Relaxed structures from a DFT study of these cases:
- an O vacancy with added F near the interface of amorphous HfO2 on amorphous InGaZn4O7
- an O vacancy near the interface of amorphous HfO2 on amorphous InGaZn4O7

They can include metastable forms and reference structures, such as a clean host or a free molecule. Learned potentials proposed many of the starting structures, and made any amorphous part.

A periodic cell (FGa11Hf40In11O157Zn44, charge -1), relaxed in r2SCAN:
264
Lattice="11 0 0 0 11 0 0 0 26.5684" pbc="T T T"
O 4.396 8.55 0.086
O 10.962 7.086 0.516
O 2.936 6.44 0.653
O 9.74 9.46 0.849
In 1.504 2.445 0.919
O 6.75 8.94 0.94
Zn 7.351 7.091 1.095
Zn 0.194 10.722 1.056
O 6.188 5.524 1.327
Zn 2.893 8.334 1.442
Zn 5.9 1.755 1.453
O 1.246 4.433 1.462
O 5.155 10.943 1.516
O 1.871 9.906 1.569
In 8.009 10.458 1.593
O 10.877 1.525 2.043
Zn 4.44 6.006 1.972
Zn 3.336 0.013 2.196
Zn 10.175 7.889 2.155
O 7.825 1.401 2.304
O 2.649 1.817 2.544
Zn 5.546 9.125 2.54
O 5.43 3.199 2.628
O 8.911 4.094 2.698
Zn 6.938 4.346 2.713
Ga 9.312 2.329 2.787
O 8.437 7.232 2.766
O 4.245 7.779 2.879
Zn 1.47 5.159 3.195
O 3.454 5.403 3.599
O 0.126 6.509 3.633
O 7.058 9.946 3.594
Zn 0.989 1.826 3.759
In 3.753 3.208 3.774
O 10.258 9.172 3.902
O 4.018 10.55 4.04
In 9.046 5.708 4.127
Zn 5.806 0.231 4.408
O 1.721 3.53 4.44
O 9.976 1.865 4.531
Zn 8.233 8.712 4.496
O 7.095 4.876 4.637
Ga 3.612 7.021 4.626
O 2.2 8.351 4.577
Ga 0.41 7.958 4.755
Zn 10.158 10.925 4.751
O 1.278 0.283 5.119
O 5.036 2.049 5.065
Ga 2.75 10.02 5.192
Zn 6.386 3.35 5.492
O 8.282 7.195 5.669
O 5.059 7.378 5.709
Zn 1.056 4.706 5.917
O 10.055 4.968 5.863
Zn 9.575 3.073 6.121
Zn 6.532 6.14 6.115
O 8.905 10.361 6.119
O 2.406 6.103 6.243
O 6.022 10.835 6.395
O 0.104 7.939 6.564
Ga 1.184 1.363 6.662
O 7.784 2.409 6.728
Zn 4.691 1.289 6.801
Zn 5.364 8.972 6.768
Ga 7.708 0.49 6.949
O 0.482 3.021 6.927
O 5.337 4.498 6.875
O 3.301 9.481 6.906
In 9.462 6.599 7.34
O 2.856 1.123 7.397
Zn 10.254 9.575 7.418
Zn 3.709 5.316 7.5
Zn 1.992 7.691 7.554
O 0.044 0.368 7.71
O 7.61 5.55 7.97
In 6.553 3.677 8.434
O 6.345 8.351 8.363
O 5.226 2.016 8.53
Ga 2.666 10.477 8.487
Zn 0.65 3.905 8.734
O 10.708 5.598 8.718
O 7.692 0.274 8.759
O 3.473 6.938 8.843
O 9.411 8.395 8.758
O 1.397 9.15 8.801
O 2.614 4.173 8.882
Zn 3.318 2.384 9.232
Ga 0.224 0.964 9.461
Zn 4.641 8.376 9.499
In 6.739 6.478 9.638
O 4.191 10.273 9.605
Zn 5.761 0.543 9.658
O 2.035 0.81 9.827
O 10.675 2.639 9.83
In 7.718 9.343 9.821
O 5.331 4.918 10.025
Zn 8.263 1.385 10.422
O 7.35 3.146 10.384
In 10.962 8.994 10.38
O 10.084 10.917 10.392
In 3.278 5.557 10.459
Ga 10.308 5.956 10.455
O 8.454 6.144 10.867
O 6.044 8.012 10.88
O 4.053 2.14 11.066
O 0.574 7.137 11.072
O 6.938 10.982 11.121
Zn 5.574 3.374 11.395
O 8.969 8.871 11.5
In 3.326 0.03 11.551
Zn 8.442 4.271 11.604
O 10.435 4.596 11.706
Zn 10.74 2.663 11.817
O 1.587 9.822 11.906
O 2.279 4.653 12.073
O 3.715 6.94 12.098
Zn 2.082 8 12.226
O 9.027 1.683 12.275
Zn 9.308 10.695 12.25
Zn 2.686 2.719 12.399
Zn 8.375 7.388 12.574
O 4.743 9.794 12.559
Ga 5.16 7.99 12.658
O 1 1.859 12.987
Zn 6.417 10.787 13.007
Zn 0.503 5.535 13.098
O 5.138 4.067 13.171
O 6.613 7.078 13.399
O 3.66 0.939 13.479
O 8.176 4.133 13.508
Zn 3.497 5.169 13.584
O 6.458 1.672 13.697
Zn 1.022 10.87 13.72
O 1.341 7.207 13.814
O 10.165 10.063 13.808
Ga 8.201 2.298 13.898
Zn 6.51 5.143 13.922
O 9.592 6.651 13.946
O 7.29 9.646 14.327
O 2.926 3.238 14.382
Zn 10.707 8.199 14.373
O 10.923 4.267 14.563
Zn 4.029 10.22 14.578
Hf 4.749 2.246 14.67
O 4.597 8.246 14.682
O 2.166 9.667 14.891
Hf 1.114 2.737 15.039
O 9.327 1.523 15.12
Hf 9.272 5.152 15.369
O 3.27 5.807 15.39
Hf 2.48 7.671 15.51
Hf 6.613 7.925 15.494
Hf 8.923 10.305 15.511
O 0.984 0.861 15.56
O 7.308 5.932 15.563
O 4.522 0.744 16.051
O 8.012 3.648 16.06
O 5.085 3.772 16.065
O 10.816 9.304 16.064
O 8.512 8.38 16.224
O 7.252 0.662 16.281
O 0.902 7.06 16.484
O 1.86 3.485 16.791
O 5.884 9.202 16.944
Hf 1.409 10.439 16.934
O 5.464 6.649 16.983
Hf 3.45 4.724 17.113
Hf 8.691 1.92 17.158
O 9.621 5.923 17.206
O 2.893 8.926 17.229
Hf 6.594 4.78 17.258
O 9.498 10.992 17.333
Hf 5.796 0.163 17.535
O 10.231 3.348 17.508
Hf 10.355 7.862 17.486
O 1.698 1.003 18.14
Hf 4.548 8.03 18.125
O 3.11 6.369 18.328
O 7.582 3.194 18.433
O 4.998 4.358 18.486
Hf 0.892 2.739 18.609
O 0.294 9.611 18.554
O 7.575 5.878 18.813
O 7.529 0.513 18.852
O 8.867 8.552 18.937
F 10.063 1.526 18.963
Hf 9.273 4.711 18.994
O 4.779 9.96 18.951
O 2.554 3.895 19.129
O 5.177 1.592 19.191
O 0.539 7.223 19.287
Hf 9.326 10.547 19.433
O 0.195 4.634 19.619
O 5.621 7.47 19.792
Hf 1.858 5.8 19.949
Hf 4.299 3.312 20.061
Hf 7.731 7.499 20.192
Hf 7.251 1.985 20.331
Hf 1.101 8.9 20.32
Hf 4.41 0.02 20.543
O 8.78 3.508 20.543
O 2.444 10.458 20.492
O 0.64 2.186 20.709
O 9.116 6.235 20.877
O 2.695 7.658 20.852
O 8.863 0.925 20.99
O 10.873 10.419 20.97
O 5.992 3.453 21.137
O 3.419 1.764 21.184
O 3.606 5.101 21.169
O 8.348 9.45 21.233
O 6.203 0.513 21.42
Hf 4.711 7.312 21.618
Hf 1.653 0.828 21.801
Hf 9.911 2.477 21.802
O 4.748 9.42 21.841
O 10.971 8.057 21.998
O 6.746 7.889 22.11
O 1.236 5.845 22.191
Hf 6.659 9.938 22.589
O 5.772 5.833 22.652
Hf 10.054 6.081 22.656
Hf 9.915 9.853 22.733
O 7.829 2.454 22.755
O 1.691 9.729 22.911
O 10.898 1.018 23.034
O 1.709 3.203 23.037
O 10.264 4.042 23.042
Hf 6.497 4.016 23.052
Hf 2.891 4.679 23.068
O 3.595 7.126 23.335
Hf 1.62 7.71 23.265
O 8.202 5.399 23.548
O 4.561 3.481 23.645
O 8.977 7.976 23.614
O 8.279 10.731 23.61
O 2.426 0.98 23.775
Hf 7.067 7.051 24.081
O 5.721 0.643 24.287
O 0.084 6.734 24.476
O 6.121 8.898 24.451
Hf 0.59 2.405 24.571
Hf 7.741 1.401 24.669
O 10.777 9.633 24.657
Zn 9.127 4.046 24.839
Hf 4.074 1.861 24.883
O 2.484 5.553 24.863
Hf 1.848 10.386 24.911
O 9.559 2.059 25.038
O 7.155 3.468 25.039
O 2.2 8.38 25.139
O 5.607 6.077 25.264
Hf 3.877 7.077 25.453
Hf 9.905 8.068 25.595
O 2.375 2.845 25.671
O 10.961 4.089 25.674
O 3.651 10.968 25.756
O 8.181 7.09 25.887
O 0.832 0.8 26.05
Hf 5.548 10.138 26.056
O 7.288 0.326 26.343
Zn 5.908 4.357 26.302
Hf 1.091 5.59 26.375
O 5.05 2.595 26.452

A periodic cell (FGa11Hf40In11O157Zn44, charge -1), relaxed in r2SCAN:
264
Lattice="11 0 0 0 11 0 0 0 26.5684" pbc="T T T"
O 4.365 8.596 0.086
O 2.926 6.441 0.613
O 10.948 7.096 0.592
In 1.5 2.508 0.826
O 6.741 8.925 0.896
O 9.696 9.468 0.942
Zn 0.103 10.79 1.033
Zn 7.335 7.08 1.106
O 6.164 5.526 1.326
O 1.855 9.961 1.336
Zn 5.888 1.785 1.426
O 1.256 4.464 1.426
Zn 2.837 8.342 1.397
O 5.197 10.958 1.514
In 7.946 10.483 1.563
Zn 4.4 5.994 1.936
O 10.863 1.565 2.017
Zn 3.327 0.032 2.074
Zn 10.154 7.908 2.207
O 7.797 1.424 2.272
O 2.635 1.831 2.452
Zn 5.521 9.111 2.488
O 5.407 3.217 2.602
O 8.898 4.099 2.677
Zn 6.922 4.353 2.707
Ga 9.295 2.334 2.762
O 8.41 7.219 2.79
O 4.202 7.782 2.833
Zn 1.458 5.144 3.176
O 3.439 5.395 3.584
O 7.039 9.92 3.568
Zn 0.987 1.808 3.701
In 3.735 3.186 3.74
O 0.117 6.474 3.661
O 10.267 9.137 3.928
O 3.973 10.561 3.96
In 9.048 5.679 4.127
Zn 5.776 0.206 4.359
O 1.715 3.501 4.414
O 9.957 1.847 4.504
Zn 8.202 8.658 4.452
O 7.1 4.847 4.634
Ga 3.621 7.019 4.582
O 2.194 8.328 4.559
Zn 10.146 10.911 4.714
Ga 0.413 7.919 4.779
O 5.032 2.033 5.031
O 1.273 0.269 5.084
Ga 2.753 10.006 5.152
Zn 6.377 3.329 5.492
O 8.29 7.169 5.675
O 5.072 7.357 5.662
Zn 1.064 4.667 5.904
O 10.065 4.929 5.858
Zn 9.582 3.036 6.103
Zn 6.541 6.116 6.105
O 8.914 10.363 6.106
O 2.403 6.065 6.259
O 6.033 10.805 6.353
Ga 1.2 1.317 6.642
O 0.112 7.904 6.585
O 7.793 2.386 6.726
Zn 5.386 8.942 6.739
Zn 4.705 1.255 6.764
Ga 7.703 0.469 6.935
O 0.492 2.972 6.919
O 5.382 4.488 6.888
O 3.333 9.455 6.856
In 9.49 6.545 7.33
O 2.878 1.082 7.364
Zn 10.229 9.554 7.37
Zn 3.736 5.279 7.484
Zn 2.021 7.627 7.565
O 0.098 0.309 7.725
O 7.671 5.49 7.976
O 6.373 8.285 8.323
In 6.612 3.626 8.44
Ga 2.729 10.431 8.45
O 5.284 1.977 8.475
O 7.729 0.234 8.748
Zn 0.717 3.846 8.718
O 10.721 5.508 8.708
O 9.419 8.374 8.738
O 1.482 9.092 8.803
O 2.674 4.109 8.875
O 3.522 6.847 8.855
Zn 3.395 2.339 9.224
Ga 0.314 0.917 9.467
Zn 4.678 8.297 9.462
O 4.278 10.214 9.549
In 6.806 6.417 9.627
Zn 5.816 0.56 9.678
O 2.127 0.771 9.809
In 7.715 9.306 9.798
O 10.8 2.594 9.89
O 5.44 4.834 10.044
In 10.954 8.938 10.289
Zn 8.375 1.326 10.419
O 7.454 3.076 10.401
O 10.154 10.895 10.41
In 3.393 5.42 10.478
Ga 10.367 5.857 10.452
O 6.13 7.97 10.847
O 8.518 6.074 10.88
O 4.222 2.035 11.007
O 0.6 7.099 10.976
O 7.017 10.956 11.127
Zn 5.687 3.286 11.465
O 8.998 8.84 11.481
In 3.455 10.982 11.483
Zn 8.501 4.221 11.653
O 10.518 4.546 11.766
O 1.694 9.787 11.808
Zn 10.876 2.619 11.864
O 3.789 6.917 11.991
Zn 2.137 7.922 12.01
O 2.446 4.452 12.098
O 9.143 1.621 12.32
Zn 9.347 10.618 12.26
Zn 2.917 2.564 12.548
Zn 8.436 7.34 12.543
O 4.824 9.747 12.52
Ga 5.222 7.944 12.599
Zn 6.444 10.784 12.998
O 1.046 1.765 13.144
O 5.229 4.057 13.2
Zn 0.409 5.581 13.195
O 3.797 0.946 13.423
O 6.682 7.131 13.429
Zn 1.083 10.774 13.47
O 6.472 1.661 13.635
O 8.21 4.101 13.563
O 1.409 7.241 13.643
Zn 3.546 4.993 13.663
Ga 8.213 2.263 13.839
O 10.286 9.994 13.814
O 9.68 6.629 13.888
Zn 6.564 5.165 13.964
Zn 10.791 8.152 14.498
O 7.286 9.768 14.469
Zn 4.018 10.237 14.495
O 3.05 3.111 14.562
O 4.59 8.258 14.624
O 10.926 4.264 14.706
Hf 4.959 2.186 14.927
O 2.081 9.848 14.866
Hf 1.169 2.748 15.072
O 8.99 1.401 15.242
Hf 2.572 7.731 15.287
O 3.173 5.823 15.359
Hf 9.332 5.325 15.502
Hf 6.65 7.99 15.539
Hf 9.052 10.255 15.513
O 7.327 5.986 15.604
O 4.288 0.545 16.037
O 5.066 3.954 16.031
O 0.777 7.252 16.132
O 8.67 8.247 16.086
O 0.75 1.248 16.246
O 8.193 3.838 16.26
O 10.806 9.597 16.336
O 6.479 1.696 16.447
O 1.775 3.601 16.854
O 5.389 6.694 16.94
O 3.017 8.838 16.971
O 5.997 9.257 17.035
Hf 1.611 10.445 16.971
Hf 3.361 4.831 17.129
Hf 8.36 2.018 17.235
Hf 6.525 4.844 17.292
O 8.767 10.959 17.325
O 9.844 5.856 17.377
Hf 5.588 0.245 17.599
Hf 10.502 7.872 17.588
Hf 4.478 8.014 18.115
O 10.022 3.064 18.238
O 2.316 0.843 18.25
Hf 1.006 2.311 18.393
O 3.003 6.398 18.386
O 4.852 4.39 18.482
O 0.871 9.277 18.498
F 10.728 0.582 18.636
O 7.448 3.406 18.611
O 7.525 6.033 18.686
O 7.299 0.781 18.87
O 9 8.587 18.884
O 4.561 9.967 18.905
O 4.942 1.619 19.162
O 2.269 3.893 19.229
Hf 9.103 4.787 19.186
O 0.4 7.042 19.401
Hf 9.011 10.615 19.432
O 5.51 7.483 19.806
Hf 4.128 3.326 20.046
Hf 1.743 5.728 20.134
Hf 7.598 7.675 20.099
Hf 0.989 8.855 20.424
Hf 4.257 0.054 20.512
O 0.719 2.04 20.471
Hf 7.124 2.135 20.478
O 10.823 4.682 20.578
O 8.966 1.262 20.682
O 2.308 10.416 20.715
O 8.895 6.395 20.824
O 7.752 9.672 20.788
O 8.502 3.767 20.852
O 2.58 7.596 20.937
O 10.509 10.152 20.959
O 5.787 3.564 21.132
O 3.366 1.784 21.245
O 3.505 5.051 21.245
O 6.023 0.611 21.397
Hf 10.126 2.713 21.493
Hf 4.647 7.363 21.67
O 4.678 9.452 21.795
Hf 1.637 0.892 21.906
O 6.746 7.938 22.111
O 10.862 7.872 22.115
O 1.28 5.782 22.326
Hf 10.09 5.848 22.35
Hf 6.546 10.008 22.529
O 7.532 2.38 22.704
O 5.688 5.912 22.692
O 10.81 1.145 22.903
O 1.643 3.07 22.883
Hf 6.479 4.094 23.015
O 1.312 9.703 23.041
Hf 10.025 9.823 22.971
Hf 2.848 4.542 23.127
O 10.244 3.888 23.168
O 8.24 5.487 23.428
O 3.583 7.371 23.396
Hf 1.53 7.611 23.389
O 8.275 10.834 23.376
O 4.564 3.481 23.662
O 2.443 0.862 23.811
O 8.858 8.286 23.789
Hf 7.087 7.112 24.071
O 5.664 0.597 24.263
O 6.05 8.904 24.432
Hf 0.417 2.464 24.517
O 10.973 6.725 24.54
Hf 7.702 1.421 24.559
O 2.427 5.665 24.777
Hf 4.051 1.851 24.879
Zn 9.072 4.144 24.877
O 10.697 9.768 24.928
O 7.164 3.546 24.989
O 9.479 2.05 25.073
Hf 1.805 10.388 25.07
O 2.098 8.378 25.238
O 5.608 6.114 25.268
Hf 3.898 7.131 25.439
O 2.328 2.944 25.501
O 10.9 4.119 25.712
Hf 9.846 8.069 25.679
O 3.635 0.035 25.856
O 8.177 6.995 25.905
Hf 5.544 10.157 26.022
O 0.795 0.916 26.057
O 7.288 0.306 26.258
Zn 5.905 4.389 26.273
Hf 1.054 5.649 26.346
O 5.048 2.619 26.42

A periodic cell (FGa11Hf40In11O157Zn44, charge -1), relaxed in r2SCAN:
264
Lattice="11 0 0 0 11 0 0 0 26.5684" pbc="T T T"
O 4.403 8.651 0.192
O 10.968 7.145 0.588
O 2.965 6.519 0.69
In 1.44 2.56 0.845
O 6.794 8.995 0.924
O 9.726 9.524 0.882
Zn 7.348 7.128 1.125
Zn 0.177 10.803 1.059
O 6.181 5.569 1.331
Zn 5.911 1.818 1.425
O 5.175 0.006 1.54
O 1.332 4.517 1.505
Zn 2.861 8.391 1.485
O 1.858 9.979 1.563
In 8.003 10.538 1.601
O 10.851 1.598 2.034
Zn 4.433 6.039 1.987
Zn 3.33 0.095 2.161
Zn 10.171 7.955 2.196
O 7.798 1.464 2.336
O 2.619 1.891 2.47
Zn 5.545 9.16 2.501
O 5.404 3.259 2.586
O 8.902 4.148 2.689
Zn 6.926 4.386 2.708
Ga 9.3 2.383 2.792
O 8.429 7.281 2.796
O 4.259 7.82 2.906
Zn 1.481 5.202 3.25
O 3.465 5.437 3.632
O 7.053 9.977 3.586
Zn 0.991 1.861 3.714
In 3.735 3.232 3.736
O 0.115 6.523 3.67
O 10.265 9.195 3.916
O 3.991 10.611 4.015
In 9.042 5.737 4.132
Zn 5.792 0.259 4.375
O 9.96 1.897 4.529
O 1.723 3.54 4.46
Zn 8.213 8.725 4.479
O 7.089 4.903 4.634
Ga 3.633 7.066 4.619
O 2.196 8.369 4.578
Zn 10.151 10.96 4.73
Ga 0.409 7.976 4.773
O 5.031 2.078 5.03
O 1.268 0.317 5.085
Ga 2.739 10.052 5.165
Zn 6.368 3.378 5.476
O 8.271 7.221 5.678
O 5.05 7.394 5.743
Zn 1.04 4.708 5.93
O 10.041 4.98 5.87
Zn 9.557 3.088 6.116
Zn 6.528 6.157 6.115
O 8.889 10.395 6.096
O 2.374 6.112 6.267
O 6.006 10.862 6.38
Ga 1.177 1.377 6.634
O 0.086 7.952 6.574
O 7.765 2.435 6.727
Zn 4.668 1.321 6.762
Zn 5.36 9.005 6.767
Ga 7.689 0.518 6.925
O 0.453 3.019 6.929
O 5.336 4.508 6.871
O 3.301 9.515 6.877
In 9.457 6.596 7.334
O 2.845 1.148 7.386
Zn 10.203 9.581 7.377
Zn 3.704 5.315 7.478
Zn 1.992 7.676 7.547
O 0.079 0.33 7.685
O 7.607 5.551 7.965
In 6.555 3.675 8.425
O 6.341 8.367 8.368
O 5.216 2.028 8.501
Ga 2.659 10.477 8.454
O 7.709 0.284 8.735
Zn 0.633 3.901 8.73
O 10.676 5.585 8.727
O 9.401 8.396 8.746
O 3.492 6.921 8.835
O 1.444 9.11 8.805
O 2.597 4.165 8.865
Zn 3.299 2.378 9.22
Ga 0.224 0.938 9.432
Zn 4.632 8.368 9.491
Zn 5.731 0.547 9.604
In 6.723 6.474 9.618
O 4.184 10.261 9.582
O 2.029 0.787 9.811
O 10.663 2.608 9.803
In 7.715 9.353 9.808
O 5.33 4.903 10.009
In 10.965 8.943 10.313
Zn 8.235 1.373 10.38
O 7.343 3.147 10.399
In 3.282 5.527 10.436
O 10.107 10.859 10.355
Ga 10.266 5.938 10.462
O 8.418 6.143 10.876
O 6.05 7.995 10.884
O 4.032 2.116 11.047
O 0.553 7.108 11.059
O 6.875 10.978 11.064
Zn 5.544 3.356 11.369
O 8.933 8.866 11.503
In 3.322 10.995 11.517
Zn 8.395 4.3 11.641
O 10.395 4.564 11.693
Zn 10.756 2.646 11.776
O 1.569 9.802 11.884
O 2.293 4.588 12.038
O 3.695 6.911 12.057
O 9.046 1.59 12.19
Zn 2.069 7.977 12.19
Zn 9.447 10.638 12.227
Zn 2.668 2.641 12.446
Zn 8.268 7.4 12.573
Ga 5.154 7.922 12.614
O 4.682 9.715 12.569
Zn 6.343 10.75 12.912
O 0.944 1.86 13.012
Zn 0.64 5.4 13.009
O 5.14 4.014 13.158
O 3.67 0.914 13.442
O 6.526 6.964 13.438
O 8.171 4.074 13.559
Zn 3.474 5.068 13.606
O 6.448 1.599 13.688
Ga 8.181 2.231 13.732
Zn 1.063 10.886 13.652
O 1.389 7.093 13.766
O 10.221 9.919 13.841
O 9.491 6.673 13.916
Zn 6.478 5.025 14.065
O 7.127 9.528 14.232
Zn 10.755 8.084 14.278
O 2.928 3.205 14.392
O 0.014 4.357 14.558
Zn 4.078 10.254 14.586
Hf 4.743 2.236 14.669
O 4.528 8.175 14.705
O 2.217 9.643 14.804
O 9.193 1.364 14.971
Hf 1.07 2.71 15.189
Hf 8.714 10.265 15.287
Hf 9.361 5.242 15.366
O 3.146 5.757 15.401
Hf 2.577 7.699 15.406
O 1.088 0.756 15.462
Hf 6.483 7.783 15.544
O 7.305 5.868 15.661
O 4.771 0.672 15.999
O 5.232 3.779 15.988
O 0.616 8.013 16.142
O 8.45 8.345 16.12
O 8.293 3.747 16.244
O 7.55 0.368 16.533
O 10.2 10.114 16.643
O 10.738 2.772 16.774
Hf 1.295 10.251 16.802
O 2.205 3.236 16.857
Hf 8.848 1.949 17.02
O 5.324 6.53 17.008
O 5.863 9.062 17.016
Hf 3.565 4.684 17.088
O 9.808 6.06 17.174
O 2.887 8.744 17.178
Hf 6.713 4.635 17.402
Hf 10.047 8.09 17.438
Hf 5.858 0.047 17.658
O 1.869 0.679 18.044
O 7.314 2.735 18.225
Hf 4.447 7.916 18.202
O 2.967 6.19 18.344
Hf 0.947 2.34 18.434
O 10.033 1.196 18.507
O 4.994 4.242 18.514
F 0.282 4.471 18.575
O 0.302 9.409 18.645
O 7.676 5.808 18.783
O 8.752 8.647 18.947
O 4.688 9.886 18.942
O 7.442 0.165 19.058
O 5.109 1.491 19.206
O 2.423 3.705 19.366
Hf 9.566 5.324 19.377
O 0.28 6.921 19.489
Hf 9.359 10.62 19.603
O 5.636 7.455 19.847
Hf 4.245 3.222 20.113
Hf 1.839 5.615 20.059
Hf 7.241 1.96 20.209
O 8.806 3.574 20.153
Hf 7.623 7.762 20.347
Hf 1.055 8.754 20.378
O 0.607 2.036 20.529
O 2.766 7.577 20.596
O 2.383 10.341 20.551
Hf 4.352 10.965 20.554
O 8.94 1.105 20.918
O 10.862 4.75 20.976
O 8.938 6.456 21.015
O 6.017 3.425 21.095
O 10.873 10.34 21.077
O 3.374 1.666 21.223
O 3.622 5.074 21.208
O 8.34 9.525 21.322
O 6.159 0.548 21.441
Hf 9.997 2.756 21.614
Hf 4.663 7.358 21.672
Hf 1.581 0.755 21.807
O 4.7 9.45 21.888
O 10.953 8.006 22.128
O 6.681 8.014 22.207
O 1.45 5.985 22.368
Hf 10.235 5.923 22.577
O 7.979 2.622 22.704
O 5.765 5.885 22.665
Hf 6.554 10.088 22.743
Hf 9.882 9.877 22.865
O 10.852 1.174 22.964
O 1.771 3.305 22.971
Hf 6.572 4.072 22.979
O 1.676 9.743 23.019
Hf 2.989 4.73 23.155
O 10.332 3.937 23.312
O 3.597 7.323 23.396
O 8.285 5.497 23.475
Hf 1.56 7.747 23.491
O 4.655 3.485 23.623
O 8.277 10.889 23.592
O 2.352 1.037 23.792
O 8.851 8.259 23.811
Hf 7.106 7.091 24.111
O 5.739 0.605 24.24
Hf 0.572 2.498 24.486
O 10.998 6.727 24.548
O 6.035 8.898 24.549
Hf 7.795 1.522 24.68
O 10.795 9.68 24.747
Hf 4.062 1.91 24.85
O 2.507 5.696 24.904
O 7.199 3.582 25.004
Zn 9.157 4.123 24.962
Hf 1.849 10.462 24.998
O 9.572 2.08 25.167
O 5.606 6.133 25.282
O 2.169 8.447 25.317
Hf 3.934 7.207 25.503
O 2.417 2.931 25.601
Hf 9.859 8.115 25.674
O 3.673 0.044 25.765
O 0.017 4.1 25.823
O 8.199 7.015 25.937
O 0.84 0.894 26.076
Hf 5.566 10.21 26.083
O 7.287 0.425 26.344
Zn 5.911 4.416 26.277
O 5.109 2.622 26.383
Hf 1.116 5.678 26.427
